Relaxed structures: R-3m CaCN2(11-20) on P42/mnm SnO2(100)

3 cells of CaCN2(11-20) on 6 of SnO2(100), with [4-40-1] along [001]; the film is strained by −0.8% and −2.2% in the plane and +1.9% along its normal. The learned potential PET-MAD placed the film on the substrate, for up to three pairs of terminations. DFT then relaxed up to 6 Å on each side of the interface, with the rest of the substrate held and the rest of the film rigid, and the same atoms of each slab alone.

The interface (30 C, 30 Ca, 60 N, 96 O and 48 Sn atoms), relaxed in r2SCAN+rVV10:
264
Lattice="-9.6145 0 0 -3.2048 -9.5039 0 0 0 50.4" pbc="T T F"
O -9.615 -7.779 6.53
O -6.41 -7.779 6.53
O -3.206 -7.779 6.53
O -9.615 -3.027 6.53
O -6.41 -3.027 6.53
O -3.206 -3.027 6.53
Sn -11.218 -7.183 7.564
Sn -8.013 -7.183 7.564
Sn -4.808 -7.183 7.564
Sn -8.013 -2.431 7.564
Sn -4.808 -2.431 7.564
Sn -1.603 -2.431 7.564
O -9.614 -6.079 8.423
O -6.41 -6.079 8.423
O -3.205 -6.079 8.423
O -9.614 -1.327 8.423
O -6.41 -1.327 8.423
O -3.205 -1.327 8.423
O -11.218 -8.531 9.081
O -8.013 -8.531 9.081
O -4.809 -8.531 9.081
O -8.013 -3.779 9.081
O -4.809 -3.779 9.081
O -1.604 -3.779 9.081
Sn -9.616 -9.499 9.966
Sn -6.411 -9.499 9.966
Sn -3.206 -9.499 9.966
Sn -9.616 -4.747 9.966
Sn -6.411 -4.747 9.966
Sn -3.206 -4.747 9.966
O -11.218 -5.681 10.874
O -8.013 -5.681 10.874
O -4.809 -5.681 10.874
O -8.013 -0.93 10.874
O -4.809 -0.93 10.874
O -1.604 -0.93 10.874
O -9.614 -8.053 11.425
O -6.41 -8.053 11.425
O -3.205 -8.053 11.425
O -9.614 -3.301 11.425
O -6.41 -3.301 11.425
O -3.205 -3.301 11.425
Sn -11.217 -7.128 12.338
Sn -8.012 -7.128 12.338
Sn -4.807 -7.128 12.338
Sn -8.012 -2.376 12.338
Sn -4.807 -2.376 12.338
Sn -1.602 -2.376 12.338
O -9.614 -6.204 13.261
O -6.41 -6.204 13.261
O -3.205 -6.204 13.261
O -9.614 -1.452 13.261
O -6.41 -1.452 13.261
O -3.205 -1.452 13.261
O -11.217 -8.58 13.79
O -8.012 -8.58 13.79
O -4.807 -8.58 13.79
O -8.012 -3.828 13.79
O -4.807 -3.828 13.79
O -1.602 -3.828 13.79
Sn -9.614 -4.752 14.714
Sn -6.41 -4.752 14.714
Sn -3.205 -4.752 14.714
Sn -6.41 0 14.714
Sn -3.205 0 14.714
Sn 0 0 14.714
O -11.217 -5.676 15.637
O -8.012 -5.676 15.637
O -4.807 -5.676 15.637
O -8.012 -0.923 15.637
O -4.807 -0.923 15.637
O -1.602 -0.923 15.637
O -9.614 -8.052 16.166
O -6.41 -8.052 16.166
O -3.205 -8.052 16.166
O -9.614 -3.3 16.166
O -6.41 -3.3 16.166
O -3.205 -3.3 16.166
Sn -11.217 -7.128 17.09
Sn -8.012 -7.128 17.09
Sn -4.807 -7.128 17.09
Sn -8.012 -2.376 17.09
Sn -4.807 -2.376 17.09
Sn -1.602 -2.376 17.09
O -9.614 -6.204 18.013
O -6.41 -6.204 18.013
O -3.205 -6.204 18.013
O -9.614 -1.452 18.013
O -6.41 -1.452 18.013
O -3.205 -1.452 18.013
O -11.217 -8.58 18.542
O -8.012 -8.58 18.542
O -4.807 -8.58 18.542
O -8.012 -3.828 18.542
O -4.807 -3.828 18.542
O -1.602 -3.828 18.542
Sn -9.614 -4.752 19.466
Sn -6.41 -4.752 19.466
Sn -3.205 -4.752 19.466
Sn -6.41 0 19.466
Sn -3.205 0 19.466
Sn 0 0 19.466
O -11.213 -5.707 20.347
O -8.016 -5.684 20.373
O -4.809 -5.68 20.395
O -8.011 -0.914 20.394
O -4.81 -0.949 20.35
O -1.601 -0.929 20.361
O -9.598 -8.087 20.948
O -9.579 -3.285 20.921
O -3.201 -3.324 20.932
O -6.391 -8.067 20.955
O -3.248 -8.085 20.952
O -6.444 -3.33 20.965
Sn -11.234 -7.174 21.782
Sn -7.985 -7.088 21.846
Sn -4.825 -2.406 21.794
Sn -1.565 -2.326 21.824
Sn -4.821 -7.118 21.906
Sn -8.024 -2.342 21.895
O -3.241 -1.424 22.635
O -9.665 -6.209 22.69
O -3.165 -6.159 22.68
O -6.395 -6.088 22.735
O -6.387 -1.385 22.704
O -9.592 -1.345 22.769
O -1.549 -3.84 23.141
O -7.978 -8.507 23.287
O -11.282 -8.423 23.437
O -4.834 -8.457 23.512
O -8.02 -3.653 23.505
O -4.819 -3.628 23.48
Sn -9.632 -9.443 24.103
Sn -3.176 -4.714 24.068
Sn -9.596 -4.853 24.155
Sn -3.2 -0.148 24.159
Sn -6.425 -4.801 24.413
Sn -0.021 -0.048 24.48
O -1.676 -1.204 24.918
O -8.079 -5.819 24.969
O -4.636 -5.707 24.998
O -7.854 -0.765 25.276
O -4.838 -0.523 25.281
O -11.249 -4.865 25.397
N -3.738 -8.606 26.463
N -6.379 -4.268 26.531
N -10.132 -7.784 26.988
Ca -4.917 -6.535 27.01
C -5.609 -3.388 26.991
C -1.019 -0.059 27.139
C -9.836 -6.619 27.246
Ca -10.549 -3.353 27.181
Ca -6.137 -0.448 27.189
N -9.581 -5.459 27.546
N -4.913 -2.553 27.504
N -1.457 -0.963 27.792
Ca -11.821 -8.057 28.761
C -7.128 -8.084 28.83
N -6.46 -7.053 28.755
N -3.488 -5.969 28.783
Ca -7.697 -4.932 28.778
N -7.78 -9.116 28.914
C -2.901 -4.898 28.912
N -8.849 -2.845 28.852
C -8.247 -1.784 28.946
N -2.32 -3.832 29.041
N -7.637 -0.725 29.028
Ca -3.352 -1.667 29.065
N -3.762 -8.571 30.672
N -10.447 -7.496 30.708
Ca -4.977 -6.489 30.719
N -6.148 -4.366 30.663
C -9.77 -6.471 30.751
N -9.096 -5.449 30.794
Ca -10.293 -3.324 30.777
C -5.526 -3.311 30.75
N -4.908 -2.255 30.842
Ca -6.066 -0.119 30.785
C -1.187 -0.115 30.784
N -1.816 -1.162 30.895
N -7.78 -9.078 32.612
Ca -11.911 -8.052 32.611
C -7.101 -8.055 32.612
N -6.426 -7.029 32.613
N -3.507 -5.91 32.612
Ca -7.638 -4.884 32.611
C -2.828 -4.887 32.612
N -2.153 -3.861 32.613
N -8.848 -2.742 32.612
C -8.169 -1.719 32.612
Ca -3.365 -1.716 32.611
N -7.495 -0.693 32.613
N -3.756 -8.613 34.482
N -10.45 -7.494 34.481
C -9.772 -6.471 34.481
Ca -4.967 -6.468 34.48
N -9.097 -5.445 34.482
N -6.177 -4.326 34.481
Ca -10.309 -3.3 34.48
C -5.499 -3.303 34.481
N -4.824 -2.277 34.482
N -1.904 -1.158 34.481
Ca -6.036 -0.132 34.48
C -1.226 -0.135 34.481
Ca -11.911 -8.052 36.349
C -7.101 -8.055 36.35
Ca -7.638 -4.884 36.349
C -2.828 -4.887 36.35
C -8.169 -1.719 36.35
Ca -3.365 -1.716 36.349
N -7.78 -9.078 36.35
N -6.426 -7.029 36.351
N -3.507 -5.91 36.35
N -2.153 -3.861 36.351
N -8.848 -2.742 36.35
N -7.495 -0.693 36.351
N -3.756 -8.613 38.22
N -10.45 -7.494 38.219
C -9.772 -6.471 38.218
Ca -4.967 -6.468 38.218
N -9.097 -5.445 38.22
N -6.177 -4.326 38.219
Ca -10.309 -3.3 38.218
C -5.499 -3.303 38.218
N -4.824 -2.277 38.22
N -1.904 -1.158 38.219
Ca -6.036 -0.132 38.218
C -1.226 -0.135 38.218
N -7.748 -9.089 40.097
Ca -11.91 -8.048 40.064
C -7.101 -8.048 40.107
N -6.455 -7.005 40.115
N -3.475 -5.921 40.097
Ca -7.637 -4.88 40.064
C -2.828 -4.88 40.107
N -2.182 -3.837 40.115
N -8.816 -2.753 40.097
C -8.169 -1.712 40.107
Ca -3.364 -1.712 40.064
N -7.523 -0.669 40.115
N -3.815 -8.574 41.938
N -10.397 -7.509 41.924
C -9.778 -6.457 41.923
N -9.156 -5.406 41.938
N -6.124 -4.341 41.924
C -5.505 -3.289 41.923
N -4.883 -2.238 41.938
N -1.851 -1.173 41.924
C -1.231 -0.121 41.923
Ca -4.956 -6.449 42.041
Ca -10.298 -3.281 42.041
Ca -6.025 -0.113 42.041
Ca -11.911 -8.038 43.653
Ca -7.638 -4.87 43.653
Ca -3.365 -1.702 43.653
N -7.562 -9.151 43.765
C -7.078 -8.026 43.8
N -6.591 -6.901 43.805
N -3.289 -5.983 43.765
C -2.805 -4.858 43.8
N -2.318 -3.733 43.805
N -8.63 -2.815 43.765
C -8.146 -1.69 43.8
N -7.659 -0.565 43.805

The strained slab of R-3m CaCN2(11-20) alone (30 C, 30 Ca and 60 N atoms), relaxed in r2SCAN+rVV10:
120
Lattice="-9.6145 0 0 -3.2048 -9.5039 0 0 0 30.24" pbc="T T F"
N -3.948 -8.497 6.791
N -10.252 -7.586 6.814
C -9.77 -6.458 6.798
N -9.288 -5.33 6.792
N -5.978 -4.417 6.815
C -5.497 -3.289 6.798
N -5.015 -2.161 6.791
N -1.704 -1.25 6.815
C -1.224 -0.121 6.798
Ca -4.972 -6.462 6.893
Ca -10.313 -3.295 6.893
Ca -6.04 -0.127 6.893
Ca -11.915 -8.05 8.524
Ca -7.642 -4.882 8.525
Ca -3.368 -1.714 8.524
N -7.74 -9.103 8.62
C -7.112 -8.053 8.616
N -6.484 -7.002 8.608
N -3.467 -5.935 8.621
C -2.839 -4.885 8.616
N -2.21 -3.834 8.608
N -8.808 -2.767 8.621
C -8.18 -1.717 8.616
N -7.552 -0.666 8.608
N -3.796 -8.599 10.445
N -9.137 -5.431 10.446
N -4.864 -2.263 10.445
N -10.43 -7.519 10.458
C -9.783 -6.475 10.452
Ca -4.978 -6.476 10.48
N -6.156 -4.351 10.459
Ca -10.32 -3.308 10.48
C -5.51 -3.307 10.452
N -1.883 -1.183 10.458
Ca -6.047 -0.14 10.48
C -1.237 -0.139 10.452
N -7.792 -9.089 12.317
Ca -11.923 -8.063 12.317
C -7.113 -8.066 12.317
N -6.438 -7.04 12.318
N -3.519 -5.921 12.317
Ca -7.65 -4.895 12.317
C -2.84 -4.898 12.317
N -2.165 -3.872 12.318
N -8.86 -2.753 12.317
C -8.181 -1.73 12.317
Ca -3.377 -1.727 12.317
N -7.507 -0.704 12.318
N -3.768 -8.624 14.187
N -10.462 -7.505 14.186
C -9.784 -6.482 14.186
Ca -4.98 -6.479 14.186
N -9.109 -5.456 14.187
N -6.189 -4.337 14.186
Ca -10.321 -3.311 14.186
C -5.511 -3.314 14.186
N -4.836 -2.288 14.187
N -1.916 -1.169 14.186
Ca -6.048 -0.143 14.186
C -1.238 -0.146 14.186
N -7.792 -9.089 16.055
Ca -11.923 -8.063 16.054
C -7.113 -8.066 16.055
N -6.438 -7.04 16.056
N -3.519 -5.921 16.055
Ca -7.65 -4.895 16.054
C -2.84 -4.898 16.055
N -2.165 -3.872 16.056
N -8.86 -2.753 16.055
C -8.181 -1.73 16.055
Ca -3.377 -1.727 16.054
N -7.507 -0.704 16.056
N -3.768 -8.624 17.925
N -10.462 -7.505 17.924
C -9.784 -6.482 17.924
Ca -4.98 -6.479 17.923
N -9.109 -5.456 17.925
N -6.189 -4.337 17.924
Ca -10.321 -3.311 17.923
C -5.511 -3.314 17.924
N -4.836 -2.288 17.925
N -1.916 -1.169 17.924
Ca -6.048 -0.143 17.923
C -1.238 -0.146 17.924
N -7.76 -9.101 19.802
Ca -11.922 -8.059 19.769
C -7.113 -8.059 19.812
N -6.467 -7.016 19.821
N -3.487 -5.933 19.802
Ca -7.649 -4.891 19.769
C -2.84 -4.891 19.812
N -2.194 -3.848 19.821
N -8.828 -2.764 19.802
C -8.181 -1.723 19.812
Ca -3.376 -1.724 19.769
N -7.535 -0.68 19.821
N -3.827 -8.585 21.643
N -10.409 -7.52 21.629
C -9.79 -6.468 21.629
N -9.168 -5.417 21.643
N -6.136 -4.352 21.629
C -5.517 -3.3 21.629
N -4.895 -2.249 21.643
N -1.863 -1.184 21.629
C -1.244 -0.132 21.629
Ca -4.968 -6.46 21.746
Ca -10.31 -3.292 21.746
Ca -6.037 -0.124 21.746
Ca -11.923 -8.05 23.358
Ca -7.65 -4.881 23.358
Ca -3.377 -1.714 23.358
N -7.574 -9.162 23.471
C -7.09 -8.037 23.505
N -6.603 -6.912 23.51
N -3.301 -5.994 23.471
C -2.817 -4.869 23.505
N -2.33 -3.744 23.51
N -8.642 -2.826 23.471
C -8.158 -1.701 23.505
N -7.671 -0.576 23.51
